Relaxed structures: Pnma TlF3(010) on I4/mmm Ca4As2O(001)

3 cells of TlF3(010) on 4 of Ca4As2O(001), with [001] along [010]; the film is strained by +1.0% and −3.5% in the plane and +1.4% along its normal. The learned potential PET-MAD placed the film on the substrate, for up to three pairs of terminations. DFT then relaxed up to 6 Å on each side of the interface, with the rest of the substrate held and the rest of the film rigid, and the same atoms of each slab alone.

The interface (24 As, 48 Ca, 108 F, 12 O and 36 Tl atoms), relaxed in r2SCAN+rVV10:
228
Lattice="4.5304 0 0 0 18.1214 0 0 0 57.6" pbc="T T F"
Ca 0.002 0.004 7.124
Ca 0.002 4.535 7.124
Ca 0.002 9.065 7.124
Ca 0.002 13.595 7.124
As 2.263 2.263 7.53
As 2.263 6.793 7.53
As 2.263 11.324 7.53
As 2.263 15.854 7.53
Ca 2.263 0 9.642
O 4.53 -0.001 9.595
Ca 4.527 2.265 9.644
Ca 2.263 4.531 9.642
O 4.53 4.529 9.595
Ca 4.527 6.795 9.644
Ca 2.263 9.061 9.642
O 4.53 9.06 9.595
Ca 4.527 11.326 9.644
Ca 2.263 13.591 9.642
O 4.53 13.59 9.595
Ca 4.527 15.856 9.644
As 2.265 2.265 11.742
As 2.265 6.795 11.742
As 2.265 11.326 11.742
As 2.265 15.856 11.742
Ca 0 0 12.271
Ca 0 4.53 12.271
Ca 0 9.061 12.271
Ca 0 13.591 12.271
Ca 2.265 2.265 14.687
Ca 2.265 6.795 14.687
Ca 2.265 11.326 14.687
Ca 2.265 15.856 14.687
As 0 0 15.216
As 0 4.53 15.216
As 0 9.061 15.216
As 0 13.591 15.216
Ca 2.265 0 17.319
Ca 0 2.265 17.319
O 2.265 2.265 17.319
Ca 2.265 4.53 17.319
Ca 0 6.795 17.319
O 2.265 6.795 17.319
Ca 2.265 9.061 17.319
Ca 0 11.326 17.319
O 2.265 11.326 17.319
Ca 2.265 13.591 17.319
Ca 0 15.856 17.319
O 2.265 15.856 17.319
As 0 0 19.421
As 0 4.53 19.421
As 0 9.061 19.421
As 0 13.591 19.421
Ca 2.265 2.265 19.951
Ca 2.265 6.795 19.951
Ca 2.265 11.326 19.951
Ca 2.265 15.856 19.951
Ca 0 0 22.366
Ca 0 4.53 22.366
Ca 0 9.061 22.366
Ca 0 13.591 22.366
As 2.265 2.265 22.895
As 2.265 6.795 22.895
As 2.265 11.326 22.895
As 2.265 15.856 22.895
O 0.012 13.635 24.627
O 4.522 0.001 24.655
O 4.509 4.487 24.66
O 0.003 9.041 24.65
Ca 0.048 2.224 24.906
Ca 2.248 4.476 24.882
Ca 4.5 11.356 24.917
Ca 4.518 6.773 24.98
Ca 2.276 13.715 25.004
Ca 2.265 18.059 25.018
Ca 2.264 8.993 25.057
Ca 0.031 15.873 25.101
As 2.236 11.384 26.736
As 2.313 2.248 26.91
As 2.231 6.524 26.871
As 2.352 15.997 27.126
F 0.781 2.381 28.104
Ca 4.324 4.427 28.204
F 2.961 11.647 28.546
Ca 4.419 9.849 28.854
F 2.122 9.266 28.983
Ca 2.911 13.801 29.054
Ca 4.035 0.621 29.159
Tl 2.041 6.904 29.34
F 2.583 4.141 29.498
F 4.4 7.806 29.59
F 0.658 13.571 29.607
F 1.877 0.73 29.785
F 0.226 5.25 30.162
F 0.231 10.863 30.743
F 3.899 2.187 30.899
F 4.529 17.709 31.039
F 2.958 13.084 31.144
F 2.333 6.333 31.351
Tl 2.841 15.891 31.538
Tl 3.442 4.382 31.702
Tl 0.616 12.682 31.812
Tl 1.232 1.272 31.938
Tl 2.477 9.012 31.959
F 1.337 3.481 32.08
F 0.712 14.709 32.394
F 1.906 11.47 32.944
F 2.316 17.838 32.939
F 0.529 8.194 33.192
F 3.759 5.856 33.38
F 4.484 0.838 33.742
F 3.436 3.337 33.685
F 4.169 12.759 33.86
F 3.285 15.667 33.92
F 3.272 9.743 34.037
F 0.939 4.456 35.007
F 2.204 1.471 35.072
F 2.204 7.442 35.081
F 2.062 13.557 35.062
F 0.875 16.59 35.058
F 0.858 10.586 35.228
Tl 2.828 11.483 35.241
Tl 0.136 14.496 35.246
Tl 2.903 17.489 35.195
Tl 0.196 2.388 35.299
Tl 2.89 5.384 35.278
Tl 0.209 8.48 35.266
F 4.234 0.604 36.501
F 3.312 3.617 36.488
F 4.234 6.645 36.501
F 3.312 9.658 36.488
F 4.234 12.685 36.501
F 3.312 15.698 36.488
F 1.05 2.568 37.427
F 1.96 5.583 37.414
F 1.05 8.608 37.427
F 1.96 11.623 37.414
F 1.05 14.649 37.427
F 1.96 17.664 37.414
Tl 0.611 0.811 38.723
F 3.186 1.808 38.735
Tl 2.417 3.834 38.72
F 4.371 4.822 38.721
Tl 0.611 6.851 38.723
F 3.186 7.849 38.735
Tl 2.417 9.874 38.72
F 4.371 10.862 38.721
Tl 0.611 12.892 38.723
F 3.186 13.889 38.735
Tl 2.417 15.915 38.72
F 4.371 16.903 38.721
F 1.068 2.56 40.025
F 1.961 5.579 40.025
F 1.068 8.6 40.025
F 1.961 11.62 40.025
F 1.068 14.641 40.025
F 1.961 17.66 40.025
F 4.224 0.618 40.941
F 3.328 3.628 40.947
F 4.224 6.658 40.941
F 3.328 9.668 40.947
F 4.224 12.699 40.941
F 3.328 15.709 40.947
F 2.116 1.374 42.244
F 0.922 4.385 42.239
Tl 2.875 5.381 42.248
F 2.116 7.414 42.244
F 0.922 10.425 42.239
Tl 2.875 11.422 42.248
F 2.116 13.455 42.244
F 0.922 16.466 42.239
Tl 2.875 17.462 42.248
Tl 0.155 2.358 42.251
Tl 0.155 8.398 42.251
Tl 0.155 14.439 42.251
F 3.312 3.617 43.543
F 3.312 9.658 43.543
F 3.312 15.698 43.543
F 4.234 0.604 43.556
F 4.234 6.645 43.556
F 4.234 12.685 43.556
F 1.05 2.568 44.482
F 1.96 5.583 44.469
F 1.05 8.608 44.482
F 1.96 11.623 44.469
F 1.05 14.649 44.482
F 1.96 17.664 44.469
Tl 0.607 0.801 45.77
F 3.164 1.769 45.758
Tl 2.415 3.822 45.765
F 4.381 4.79 45.762
Tl 0.607 6.842 45.77
F 3.164 7.809 45.758
Tl 2.415 9.862 45.765
F 4.381 10.831 45.762
Tl 0.607 12.882 45.77
F 3.164 13.85 45.758
Tl 2.415 15.902 45.765
F 4.381 16.871 45.762
F 1.06 2.558 47.076
F 1.962 5.577 47.067
F 1.06 8.598 47.076
F 1.962 11.617 47.067
F 1.06 14.639 47.076
F 1.962 17.658 47.067
F 4.208 0.583 47.957
F 3.344 3.604 47.958
F 4.208 6.624 47.957
F 3.344 9.645 47.958
F 4.208 12.664 47.957
F 3.344 15.685 47.958
Tl 0.084 2.332 49.296
Tl 2.942 5.35 49.295
Tl 0.084 8.373 49.296
Tl 2.942 11.39 49.295
Tl 0.084 14.413 49.296
Tl 2.942 17.431 49.295
F 2.014 1.364 49.401
F 1.007 4.39 49.404
F 2.014 7.405 49.401
F 1.007 10.43 49.404
F 2.014 13.445 49.401
F 1.007 16.471 49.404
F 4.138 0.589 50.584
F 3.407 3.603 50.579
F 4.138 6.629 50.584
F 3.407 9.643 50.579
F 4.138 12.67 50.584
F 3.407 15.684 50.579

The strained slab of Pnma TlF3(010) alone (108 F and 36 Tl atoms), relaxed in r2SCAN+rVV10:
144
Lattice="4.5304 0 0 0 18.1214 0 0 0 33.6" pbc="T T F"
F 1.073 2.455 6.713
F 1.807 5.476 6.715
F 1.069 8.499 6.716
F 1.807 11.517 6.716
F 1.071 14.539 6.717
F 1.811 17.56 6.718
F 3.201 1.679 7.898
F 4.204 4.704 7.893
F 3.202 7.72 7.9
F 4.206 10.743 7.892
F 3.202 13.762 7.899
F 4.205 16.785 7.892
Tl 0.599 0.712 8.005
Tl 2.277 3.732 8.005
Tl 0.599 6.753 8.005
Tl 2.278 9.774 8.007
Tl 0.598 12.794 8.006
Tl 2.278 15.814 8.008
F 0.991 2.477 9.325
F 1.872 5.49 9.327
F 0.995 8.516 9.327
F 1.87 11.532 9.33
F 0.994 14.558 9.326
F 1.874 17.575 9.327
F 4.156 0.493 10.22
F 3.238 3.513 10.215
F 4.152 6.532 10.22
F 3.241 9.555 10.214
F 4.151 12.576 10.22
F 3.241 15.597 10.216
F 2.041 1.299 11.528
Tl 0.073 2.263 11.52
F 0.814 4.325 11.522
Tl 2.789 5.282 11.518
F 2.039 7.34 11.532
Tl 0.072 8.304 11.519
F 0.82 10.363 11.528
Tl 2.792 11.322 11.517
F 2.039 13.379 11.529
Tl 0.072 14.345 11.518
F 0.819 16.404 11.52
Tl 2.792 17.364 11.518
F 4.153 0.489 12.815
F 3.231 3.502 12.802
F 4.153 6.53 12.815
F 3.231 9.543 12.802
F 4.153 12.57 12.815
F 3.231 15.583 12.802
F 0.969 2.453 13.741
F 1.879 5.468 13.728
F 0.969 8.493 13.741
F 1.879 11.508 13.728
F 0.969 14.534 13.741
F 1.879 17.549 13.728
Tl 0.53 0.696 15.037
F 3.105 1.693 15.049
Tl 2.336 3.719 15.034
F 4.29 4.707 15.035
Tl 0.53 6.736 15.037
F 3.105 7.734 15.049
Tl 2.336 9.759 15.034
F 4.29 10.747 15.035
Tl 0.53 12.777 15.037
F 3.105 13.774 15.049
Tl 2.336 15.8 15.034
F 4.29 16.788 15.035
F 0.987 2.445 16.339
F 1.88 5.464 16.339
F 0.987 8.485 16.339
F 1.88 11.505 16.339
F 0.987 14.526 16.339
F 1.88 17.545 16.339
F 4.143 0.503 17.255
F 3.247 3.513 17.262
F 4.143 6.543 17.255
F 3.247 9.553 17.262
F 4.143 12.584 17.255
F 3.247 15.594 17.262
F 2.035 1.259 18.558
Tl 0.074 2.243 18.565
F 0.841 4.27 18.553
Tl 2.794 5.266 18.562
F 2.035 7.299 18.558
Tl 0.074 8.283 18.565
F 0.841 10.31 18.553
Tl 2.794 11.307 18.562
F 2.035 13.34 18.558
Tl 0.074 14.324 18.565
F 0.841 16.351 18.553
Tl 2.794 17.347 18.562
F 4.153 0.489 19.869
F 3.231 3.502 19.857
F 4.153 6.53 19.869
F 3.231 9.543 19.857
F 4.153 12.57 19.869
F 3.231 15.583 19.857
F 0.969 2.453 20.796
F 1.879 5.468 20.783
F 0.969 8.493 20.796
F 1.879 11.508 20.783
F 0.969 14.534 20.796
F 1.879 17.549 20.783
Tl 0.526 0.687 22.084
F 3.084 1.654 22.072
Tl 2.334 3.707 22.079
F 4.3 4.675 22.076
Tl 0.526 6.727 22.084
F 3.084 7.694 22.072
Tl 2.334 9.747 22.079
F 4.3 10.716 22.076
Tl 0.526 12.767 22.084
F 3.084 13.735 22.072
Tl 2.334 15.787 22.079
F 4.3 16.756 22.076
F 0.979 2.443 23.39
F 1.881 5.462 23.381
F 0.979 8.483 23.39
F 1.881 11.502 23.381
F 0.979 14.524 23.39
F 1.881 17.543 23.381
F 4.128 0.468 24.271
F 3.263 3.49 24.272
F 4.128 6.509 24.271
F 3.263 9.53 24.272
F 4.128 12.549 24.271
F 3.263 15.57 24.272
Tl 0.003 2.217 25.61
Tl 2.861 5.235 25.609
Tl 0.003 8.258 25.61
Tl 2.861 11.275 25.609
Tl 0.003 14.298 25.61
Tl 2.861 17.316 25.609
F 1.933 1.249 25.715
F 0.926 4.275 25.719
F 1.933 7.29 25.715
F 0.926 10.315 25.719
F 1.933 13.33 25.715
F 0.926 16.356 25.719
F 4.057 0.474 26.898
F 3.326 3.488 26.893
F 4.057 6.514 26.898
F 3.326 9.528 26.893
F 4.057 12.555 26.898
F 3.326 15.569 26.893
